Relaxed structures from a DFT study of an As dangling bond (backed by two Ga and one In) near the interface of Al2O3 on In0.5Ga0.5As(110)

They can include metastable forms and reference structures, such as a clean host or a free molecule. Learned potentials proposed many of the starting structures, and made any amorphous part.

A periodic cell (Al120As108Ga60H7In48O180, charge -1), relaxed in HSE06:
523
Lattice="11.849 12.4576 0 -11.849 12.4576 0 0.4713 -0.3127 30.4117" pbc="T T T"
As 1.652 4.119 0.162
As 1.635 8.217 0.203
As -4.479 8.252 0.184
As 7.361 8.257 0.194
As 1.649 16.577 0.167
As 1.622 20.668 0.209
As -10.217 12.413 0.316
As 1.631 12.424 0.325
As -4.036 16.587 0.436
As 7.816 16.588 0.422
Ga 3.104 6.174 0.498
Ga 3.098 18.636 0.499
Ga -2.766 14.355 0.642
Ga 9.082 14.354 0.635
Ga -2.941 6.44 0.655
Ga -2.892 10.018 0.714
Ga 8.948 10.023 0.732
Ga -2.949 18.903 0.665
Ga -9.104 10.275 0.819
As -4.09 12.27 0.825
As 7.755 12.273 0.842
Ga 2.727 10.285 0.851
Ga -9.095 14.532 0.869
Ga 2.755 14.54 0.887
H -3.272 12.282 2.103
H 8.578 12.294 2.116
In 0.236 4.121 2.369
In 0.282 8.209 2.448
In 0.23 16.584 2.374
In -5.773 8.205 2.473
In 6.071 8.206 2.482
In -11.669 12.348 2.5
In 0.176 12.354 2.509
In -5.726 16.612 2.506
In 6.128 16.616 2.496
In 0.278 20.668 2.455
As -1.349 2.023 2.624
As -1.4 6.189 2.56
As 4.452 6.16 2.591
As -7.426 10.248 2.611
As -1.388 10.235 2.639
As 4.419 10.251 2.624
As -1.352 14.484 2.631
As -7.38 14.563 2.622
As 4.472 14.568 2.633
As -1.407 18.65 2.568
As 4.453 18.619 2.588
As -1.391 22.694 2.65
In -5.993 12.388 2.696
In 5.853 12.39 2.705
As 1.701 4.11 4.588
Ga -2.803 6.177 4.636
As -4.208 8.234 4.594
As 1.743 8.212 4.629
As 7.638 8.235 4.6
As -10.115 12.391 4.629
As 1.732 12.393 4.636
Ga -2.838 14.469 4.65
Ga 9.015 14.467 4.646
As -4.184 16.556 4.629
As 1.701 16.571 4.59
As 7.67 16.555 4.619
Ga -2.807 18.634 4.644
As 1.745 20.669 4.632
Ga 3.135 6.145 4.668
Ga -8.768 10.298 4.696
Ga -2.843 10.305 4.658
Ga 3.077 10.299 4.705
Ga 9.004 10.306 4.665
As -4.24 12.393 4.67
As 7.609 12.394 4.676
Ga -8.772 14.502 4.696
Ga 3.075 14.504 4.703
Ga 3.138 18.604 4.667
As -1.473 2.012 6.722
In 0.121 4.091 6.68
As -1.471 6.167 6.724
As 4.469 6.157 6.739
In -5.782 8.233 6.699
In 0.119 8.242 6.681
In 6.064 8.231 6.702
As -7.372 10.316 6.729
As -1.469 10.329 6.712
As 4.476 10.318 6.734
In -11.716 12.403 6.701
In 0.131 12.405 6.708
As -1.474 14.471 6.722
In -5.777 16.549 6.726
In 0.122 16.55 6.682
In 6.075 16.548 6.714
As -1.472 18.624 6.73
As 4.473 18.615 6.738
In 0.121 20.698 6.684
As -1.467 22.785 6.715
In -5.795 12.407 6.779
In 6.055 12.408 6.784
As -7.394 14.484 6.76
As 4.456 14.485 6.764
As 1.692 4.096 8.786
Ga -2.83 6.168 8.81
Ga 3.069 6.167 8.781
As -4.193 8.246 8.784
As 1.703 8.249 8.767
As 7.655 8.244 8.785
Ga -8.767 10.318 8.773
Ga -2.833 10.33 8.784
Ga 3.081 10.32 8.776
Ga 9.017 10.326 8.784
As -10.135 12.4 8.788
As -4.202 12.408 8.846
As 1.711 12.401 8.796
As 7.651 12.406 8.847
Ga -8.778 14.487 8.828
Ga -2.829 14.478 8.81
Ga 3.071 14.485 8.832
Ga 9.024 14.476 8.815
As -4.203 16.547 8.823
As 7.651 16.546 8.809
As 1.696 16.554 8.786
Ga -2.831 18.623 8.817
Ga 3.074 18.625 8.781
As 1.704 20.705 8.771
As 4.456 6.165 10.824
As -7.373 10.325 10.805
As 4.479 10.326 10.804
As 4.462 18.625 10.823
As -1.482 22.789 10.847
In 0.128 -0.051 10.877
As -1.477 2.024 10.9
In 0.128 4.09 10.897
As -1.467 6.172 10.892
In -5.796 8.239 10.861
In 6.05 8.233 10.859
In 0.124 8.259 10.862
As -1.486 10.335 10.85
In -5.819 12.427 10.918
In 0.126 12.409 10.888
In 6.037 12.424 10.919
As -7.419 14.488 10.911
As -1.478 14.486 10.89
As 4.435 14.484 10.913
In -5.802 16.548 10.913
In 0.13 16.548 10.896
In 6.049 16.546 10.891
As -1.467 18.626 10.899
In 0.126 20.713 10.868
Ga 3.109 6.168 12.885
As 1.752 8.257 12.908
Ga -8.698 10.322 12.878
Ga 3.15 10.326 12.873
Ga 8.912 10.346 12.855
Ga -2.945 10.365 12.858
As -10.103 12.373 12.941
Ga 3.113 18.635 12.883
As 1.744 20.713 12.922
As 1.747 4.094 12.963
Ga -2.859 6.176 12.96
As -4.245 8.237 12.967
As 7.606 8.226 12.959
As 1.739 12.376 12.957
As 7.585 12.444 13.02
As -4.274 12.456 13.02
Ga -8.743 14.464 13.026
Ga -2.874 14.498 12.957
Ga 3.109 14.46 13.027
Ga 8.982 14.487 12.978
As -4.258 16.571 13.035
As 1.764 16.555 12.955
As 7.605 16.569 13
Ga -2.858 18.621 12.969
In 0.079 8.337 14.926
As -1.594 10.304 14.868
As -7.267 10.4 14.885
As 4.584 10.39 14.873
In 11.84 12.346 14.883
In -0.01 12.356 14.915
As -1.395 14.527 14.945
As -1.591 22.746 14.868
As -1.402 2.052 14.99
In 0.17 4.118 15.05
As -1.437 6.188 15.003
As 4.377 6.156 14.995
In 5.995 8.206 15.047
In 0.193 16.571 15.038
As -1.441 18.616 15.019
As 4.384 18.627 14.995
In 0.074 20.77 14.953
In -5.847 8.224 15.065
In 6.018 16.557 15.118
As -7.399 14.474 15.154
As 4.466 14.474 15.155
In -5.827 16.539 15.182
In -5.625 12.47 15.322
In 6.225 12.454 15.309
Ga 2.589 6.501 16.686
Ga -8.84 10.322 16.735
Ga 3.031 10.302 16.738
Ga 2.617 18.924 16.716
Ga 8.895 10.25 16.93
Ga -2.924 10.287 16.95
As -10.219 12.394 16.897
As 1.652 12.379 16.92
Ga -2.86 6.051 17.023
Ga -9.041 14.53 17.029
Ga 2.825 14.499 17.033
As 7.907 16.311 16.982
Ga -2.874 18.454 17.032
As 1.346 8.523 17.131
As 1.372 20.952 17.146
As -4.294 8.102 17.209
As 7.551 8.057 17.173
Ga -2.377 14.375 17.204
As -4.066 16.329 17.174
As 1.469 4.29 17.325
Ga 9.586 14.21 17.318
As 1.493 16.718 17.325
As 7.795 12.437 17.44
As -4.018 12.48 17.429
H -7.893 10.424 18.01
H 3.991 10.395 18
O 3.529 6.703 18.336
O -1.536 9.97 18.316
H 7.099 16.47 18.252
O -1.558 22.427 18.295
O -1.093 15.234 18.418
O 3.593 19.121 18.353
O -1.08 2.825 18.462
O -7.006 16.552 18.837
O -1.894 17.961 18.847
O -1.907 5.563 18.875
O 3.426 13.916 18.905
O -8.47 13.96 18.862
O 10.476 12.938 18.993
Al -0.546 16.837 19.02
Al -0.548 4.439 19.098
O -1.353 12.893 19.07
Al -0.85 11.312 19.227
Al 10.95 11.328 19.205
O 4.995 16.546 19.17
Al 3.703 5.274 19.311
Al -9.76 12.647 19.261
Al 2.124 12.58 19.288
Al -5.3 16.388 19.26
Al 3.81 17.775 19.441
Al 7.02 8.335 19.644
O 5.159 8.969 19.616
O -6.706 9.095 19.622
Al 3.854 20.352 19.587
Al 3.868 7.791 19.662
Al -4.836 8.491 19.665
O 8.001 9.79 19.721
O -3.824 9.914 19.724
O 0.815 11.149 19.718
Al -2.143 21.519 19.723
O 0.768 23.649 19.704
Al -2.137 9.121 19.767
O -3.094 20.05 19.847
O -3.127 7.69 19.93
Al -0.663 14.243 19.924
Al -7.757 15.201 19.937
Al -0.69 1.814 19.954
O -5.847 14.844 19.995
Al 4.028 15.157 20.003
O 6.252 11.551 20.053
O -5.584 11.664 20.068
O 2.766 4.084 20.21
O -8.668 11.348 20.244
O 2.792 16.558 20.241
Al -2.914 18.409 20.233
O 1.092 1.375 20.254
Al -2.87 6.051 20.274
Al 4.861 10.572 20.326
Al -6.998 10.712 20.311
O 3.211 11.252 20.252
O 1.133 13.805 20.257
O 2.296 20.879 20.347
O 0.69 5.7 20.418
O 2.293 8.34 20.388
Al 6.236 16.495 20.443
O -4.59 17.679 20.376
O 0.769 18.22 20.443
O 4.492 6.362 20.503
Al 1.894 10.087 20.543
O 5.947 14.769 20.459
O 4.521 19.013 20.544
Al 1.876 22.617 20.53
O -4.523 5.424 20.57
Al -5.427 13.301 20.587
O -0.916 3.602 20.738
O -0.585 8.527 20.693
O 10.03 10.732 20.748
O -0.829 16.062 20.688
O -0.593 20.995 20.666
O -1.774 10.728 20.79
Al 8.048 11.149 20.76
Al -3.765 11.262 20.775
Al 6.296 13.12 20.755
Al 0.769 7.384 20.918
Al 0.795 19.896 20.918
O -3.717 13.059 21.019
O 8.019 12.935 21.117
O 6.67 7.746 21.369
O -5.205 8.028 21.44
Al 1.643 4.592 21.473
Al 1.671 17.102 21.494
Al 5.893 5.978 21.552
Al -5.924 6.369 21.638
O -8.267 14.597 21.585
O 10.641 13.624 21.657
O -1.127 13.673 21.688
O 3.555 14.605 21.679
Al 1.903 1.782 21.766
Al 1.862 14.251 21.785
O -2.042 18.367 21.844
O -2.037 5.925 21.882
O 5.421 17.003 21.93
Al -0.67 9.944 21.995
Al -0.703 22.402 21.959
O 4.992 10.122 22.09
O -6.848 10.417 22.114
O 5.218 12.835 22.067
O -6.319 13.218 22.053
O -6.555 16.681 22.075
O 1.155 22.427 22.13
Al -1.65 4.184 22.242
O 1.182 9.967 22.157
Al 8.994 13.827 22.227
Al -2.788 13.904 22.203
Al -1.545 16.667 22.199
O 7.721 10.394 22.376
O -4.111 10.574 22.421
O 1.151 3.175 22.507
Al 6.445 9.103 22.487
O 1.162 15.67 22.516
Al -5.441 9.369 22.572
O -2.994 15.632 22.598
O 8.732 15.569 22.595
O 2.539 5.436 22.725
O 0.538 7.1 22.723
O 2.617 17.924 22.734
O 0.558 19.576 22.727
O -10.441 12.952 22.905
Al -6.892 14.842 22.853
Al -1.243 7.159 23.005
Al 11.478 12.871 23.02
O 1.437 12.968 22.962
Al 4.816 14.406 23
Al -1.24 19.606 22.987
O 5.157 6.502 23.111
Al -6.944 11.932 23.132
Al -0.358 12.888 23.06
O -1.446 8.89 23.208
Al 4.769 11.552 23.218
O 5.198 19.066 23.216
O -1.458 21.335 23.167
O 11.02 11.238 23.278
O -0.803 11.253 23.31
Al 4.208 5.013 23.357
Al 4.309 17.502 23.353
O -0.719 4.358 23.71
Al 1.967 9.652 23.711
O 8.899 12.851 23.702
O -2.879 12.953 23.694
O -0.655 16.888 23.696
Al 1.931 22.172 23.7
O 2.884 8.167 23.798
O 2.883 20.692 23.832
Al 1.924 6.628 23.916
Al 7.932 11.322 23.909
O 6.437 14.4 23.88
O -5.325 14.658 23.942
Al 1.951 19.116 23.921
Al -3.871 11.463 23.973
O -7.741 13.31 24.014
O 4.282 15.879 24.047
O 6.141 8.646 24.142
O 3.224 10.865 24.12
O -8.773 11.024 24.115
Al 7.59 15.726 24.101
Al -4.093 15.898 24.085
O -5.762 8.804 24.189
O 6.249 11.653 24.184
O -5.552 11.867 24.222
O 4.1 13.171 24.162
O -7.638 15.927 24.163
O -0.705 1.537 24.329
Al 0.473 2.943 24.284
Al 4.528 7.594 24.349
Al 0.499 15.477 24.291
Al -9.443 12.921 24.408
O -0.625 14.035 24.364
Al 4.504 20.135 24.416
Al 2.36 13.045 24.487
O -1.738 6.687 24.614
Al -1.131 10.055 24.61
O 6.95 17.192 24.636
O -4.687 17.368 24.636
O -1.728 19.175 24.618
Al -1.148 22.494 24.584
O 2.022 2.142 24.947
O 3.543 6.037 24.898
O 0.699 9.688 24.91
O 8.853 10.251 24.943
O 3.567 18.511 24.915
O 0.665 22.132 24.902
O -2.978 10.339 24.973
O 2.081 14.712 24.968
Al -0.622 5.308 25.246
Al -5.691 13.389 25.174
Al 9.485 13.699 25.208
Al -2.29 13.789 25.22
Al 5.978 13.089 25.268
O 8.81 15.341 25.336
Al -0.607 17.813 25.257
O 0.879 6.39 25.392
O -2.923 15.442 25.353
O 0.903 18.88 25.4
Al -8.218 15.145 25.577
Al 3.711 15.268 25.589
O 0.241 3.815 25.836
Al -5.31 8.509 25.893
Al 6.537 8.498 25.874
Al -8.573 10.979 25.942
Al 3.327 11.016 25.95
O -4.056 13.036 25.94
O 0.249 16.315 25.85
O -4.334 7.004 26.043
O -9.772 12.268 26.049
O 2.067 12.257 26.025
O 7.693 12.916 25.963
Al -2.585 7.007 26.143
O -7.024 8.124 26.145
O 4.806 8.162 26.074
O -4.322 19.5 26.137
Al -2.574 19.497 26.153
O -6.968 11.207 26.313
O 4.925 11.479 26.301
O -6.843 14.194 26.315
O 5.007 14.252 26.339
Al -4.959 17.786 26.28
Al 6.851 17.751 26.262
O -1.07 10.284 26.388
O -1.093 22.785 26.362
Al 3.764 5.556 26.604
Al 3.779 18.09 26.641
O 2.974 3.933 26.738
O -1.663 5.619 26.743
O 2.994 16.461 26.74
O 2.526 9.698 26.805
Al 0.665 9.927 26.766
Al -2.864 10.079 26.79
Al 8.969 10.093 26.77
O -1.641 18.12 26.761
O 2.483 22.126 26.819
Al 0.632 22.395 26.762
O -4.692 9.776 26.944
O 7.121 9.818 26.888
O 10.078 13.846 26.858
O -1.716 13.888 26.875
O 5.368 5.393 26.984
O 5.37 17.848 27.043
Al 1.183 6.792 27.136
Al 8.975 15.478 27.133
Al 1.184 19.286 27.147
Al 1.304 3.642 27.239
Al -2.837 15.511 27.16
Al 1.325 16.137 27.244
O -2.393 8.342 27.269
O -2.396 20.836 27.285
O 2.905 6.927 27.417
Al 3.741 8.535 27.47
O -4.118 16.745 27.483
O 7.728 16.743 27.464
O 2.898 19.421 27.456
Al 3.738 21.026 27.521
O 0.317 8.258 27.585
O 0.285 20.731 27.591
Al -6.107 10.662 27.701
Al 5.75 10.721 27.671
Al -3.925 12.795 27.7
Al 7.906 12.782 27.718
O 0.933 1.96 27.821
Al -10.083 12.77 27.788
Al 1.767 12.779 27.796
O 0.962 14.44 27.816
O 0.733 5.246 27.937
O 0.512 11.457 27.943
O -2.768 11.47 27.954
O 9.059 11.451 27.975
O 0.749 17.733 27.951
O 0.492 23.913 27.951
Al -6.883 13.621 28.059
Al 4.957 13.652 28.08
Al -0.775 1.831 28.219
O -5.564 12.296 28.233
Al -0.742 14.318 28.248
O -1.454 3.482 28.292
Al -1.004 5.185 28.328
O 6.274 12.314 28.301
O -8.462 13.015 28.268
O 3.39 12.997 28.26
O -3.772 14.431 28.278
O 8.042 14.429 28.268
O -1.429 15.969 28.325
Al -0.983 17.673 28.344
O 4.741 9.548 28.437
O -7.098 9.509 28.548
Al -1.179 8.235 28.602
Al -1.196 20.708 28.622
Al -1.118 11.476 28.755
Al 10.715 11.469 28.766
Al -4.883 15.745 28.844
Al 6.952 15.76 28.836
O -6.393 14.98 28.992
O 5.436 15.009 29.02
O -1.339 6.584 29.331
O -1.343 19.058 29.355
O -1.269 9.803 29.461
O -1.138 13.157 29.493
O 10.682 13.154 29.49
O -1.273 22.267 29.492
H 4.651 5.868 29.76
H 4.644 18.326 29.762
